Relaxed structures: P6/mmm ThNi2(0001) on Fm-3m TiN(100)

3 cells of ThNi2(0001) on 5 of TiN(100), with [11-20] along [001]; the film is strained by +4.1% and +0.2% in the plane and −2.7% along its normal. The learned potential PET-MAD placed the film on the substrate, for up to three pairs of terminations. DFT then relaxed up to 6 Å on each side of the interface, with the rest of the substrate held and the rest of the film rigid, and the same atoms of each slab alone.

The strained slab of P6/mmm ThNi2(0001) alone (24 Ni and 12 Th atoms), relaxed in r2SCAN+rVV10:
36
Lattice="2.9929 2.9929 0 -8.9787 5.9858 0 0 0 25.92" pbc="T T F"
Ni -6.21 8.385 6.338
Ni 0.568 1.62 6.841
Th -6.197 5.799 6.952
Ni 1.042 4.048 7.09
Ni -3.878 6.759 8.339
Ni -0.866 2.857 8.351
Th -1.24 5.288 8.546
Th 2.5 3.052 8.881
Ni -5.538 5.483 9.596
Ni -2.076 2.26 10.45
Ni -3.069 6.124 10.488
Ni -4.786 7.727 10.481
Ni 0.18 2.919 10.583
Ni -3.787 3.912 10.584
Ni -7.155 7.051 10.7
Th -0.492 0.497 12.327
Th -1.489 4.488 12.327
Th -5.48 5.485 12.327
Ni -2.142 2.146 14.155
Ni 0.16 2.838 14.156
Ni -3.83 3.836 14.156
Ni -3.139 6.136 14.155
Ni -7.13 7.134 14.155
Ni -4.828 7.826 14.156
Th -0.5 0.494 15.911
Th -1.497 4.485 15.911
Th -5.488 5.482 15.911
Ni -2.129 2.144 17.9
Ni 0.168 2.839 17.898
Ni -3.823 3.837 17.898
Ni -3.127 6.135 17.9
Ni -7.118 7.132 17.9
Ni -4.821 7.828 17.898
Th -0.488 0.497 19.395
Th -1.486 4.488 19.395
Th -5.476 5.485 19.395

The interface (30 N, 24 Ni, 12 Th and 30 Ti atoms), relaxed in r2SCAN+rVV10:
96
Lattice="2.9929 2.9929 0 -8.9787 5.9858 0 0 0 40.32" pbc="T T F"
N -2.991 2.993 7.342
N 0.001 2.993 7.342
N -8.977 5.985 7.342
N -5.984 5.985 7.342
N -2.992 5.985 7.342
Ti -1.496 1.494 7.525
Ti -4.489 4.487 7.525
Ti -1.496 4.487 7.525
Ti -7.482 7.48 7.525
Ti -4.489 7.48 7.525
N -1.497 1.495 9.506
Ti -2.995 2.991 9.526
Ti -0.002 2.991 9.526
Ti 2.991 2.991 9.526
N -4.49 4.488 9.506
N -1.497 4.488 9.506
Ti -5.988 5.984 9.526
Ti -2.995 5.984 9.526
N -7.482 7.48 9.506
N -4.49 7.48 9.506
Ti -1.499 1.496 11.606
Ti 1.494 1.496 11.606
N -2.993 2.992 11.635
N 0 2.992 11.635
N 2.992 2.992 11.635
Ti -4.492 4.489 11.606
Ti -1.499 4.489 11.606
N -5.986 5.984 11.635
N -2.993 5.984 11.635
Ti -4.492 7.482 11.606
N -1.498 1.502 13.706
N 1.502 1.504 13.702
N -4.496 4.485 13.717
N -1.503 4.484 13.717
N -4.486 7.483 13.706
Ti 0.004 0.006 13.752
Ti -3.001 2.994 13.765
Ti -0.001 2.996 13.757
Ti -5.984 5.986 13.757
Ti -2.995 5.98 13.765
N 0.021 0.022 15.828
Ti -1.496 1.51 15.815
Ti 1.521 1.524 15.811
N 0.007 3 15.839
Ti -4.51 4.473 15.849
Ti -1.513 4.468 15.85
N -5.98 5.993 15.839
Ti -4.478 7.484 15.815
N -3.013 2.98 15.863
N -3.008 5.968 15.863
Ti 0.066 0.068 17.801
Ti 0.048 2.989 17.83
Ti -5.994 6.032 17.828
Ti -3.042 2.939 17.865
Ti -3.05 5.939 17.866
N -1.476 1.514 18.026
N -4.474 7.503 18.025
N 1.553 1.554 18.053
N -1.52 4.431 18.073
N -4.55 4.468 18.073
Th 2.119 2.119 20.603
Th -1.477 3.643 20.592
Th -5.323 4.504 20.596
Ni -0.021 1.677 22.244
Ni -7.3 5.966 22.228
Ni -3.709 2.916 22.251
Ni 0.725 3.993 22.271
Ni -3.066 5.264 22.266
Ni -4.976 6.712 22.266
Th -1.537 3.474 24.141
Th -5.509 4.454 24.137
Th -6.598 8.363 24.146
Ni 0.096 1.786 25.99
Ni -3.895 2.784 25.99
Ni 0.786 4.087 25.989
Ni -3.204 5.085 25.989
Ni -7.195 6.082 25.989
Ni -4.892 6.774 25.99
Th 2.437 2.438 27.819
Th -1.554 3.436 27.819
Th -5.545 4.433 27.819
Ni 0.098 1.784 29.573
Ni -3.892 2.782 29.573
Ni 0.791 4.083 29.571
Ni -3.199 5.081 29.571
Ni -7.19 6.079 29.571
Ni -4.89 6.772 29.573
Th -1.548 3.437 31.481
Th -5.538 4.435 31.481
Th -6.536 8.425 31.481
Ni 0.102 1.784 33.092
Ni -3.889 2.782 33.092
Ni 0.792 4.087 33.091
Ni -3.199 5.084 33.091
Ni -7.189 6.082 33.091
Ni -4.887 6.773 33.092

The strained slab of P6/mmm ThNi2(0001) alone (24 Ni and 12 Th atoms), relaxed in r2SCAN+rVV10:
36
Lattice="2.9929 2.9929 0 -8.9787 5.9858 0 0 0 25.6" pbc="T T F"
Th 2.445 2.449 6.605
Th -1.546 3.447 6.605
Th -5.536 4.445 6.605
Ni 0.102 1.799 8.068
Ni -3.889 2.797 8.068
Ni 0.797 4.097 8.067
Ni -3.193 5.095 8.067
Ni -7.184 6.093 8.067
Ni -4.887 6.787 8.068
Th 2.442 2.449 10.033
Th -1.548 3.447 10.033
Th -5.539 4.444 10.033
Ni 0.104 1.799 11.869
Ni -3.887 2.797 11.869
Ni 0.795 4.1 11.868
Ni -3.196 5.098 11.868
Ni -7.187 6.095 11.868
Ni -4.884 6.787 11.869
Th 2.445 2.451 13.698
Th -1.546 3.449 13.698
Th -5.537 4.446 13.698
Ni 0.799 4.096 15.45
Ni -3.191 5.094 15.45
Ni -7.182 6.092 15.45
Ni 0.106 1.797 15.452
Ni -3.884 2.795 15.452
Ni -4.882 6.785 15.452
Th 2.451 2.453 17.361
Th -1.54 3.45 17.361
Th -5.53 4.448 17.361
Ni 0.11 1.798 18.971
Ni -3.881 2.795 18.971
Ni 0.8 4.1 18.971
Ni -3.191 5.097 18.971
Ni -7.181 6.095 18.971
Ni -4.879 6.786 18.971
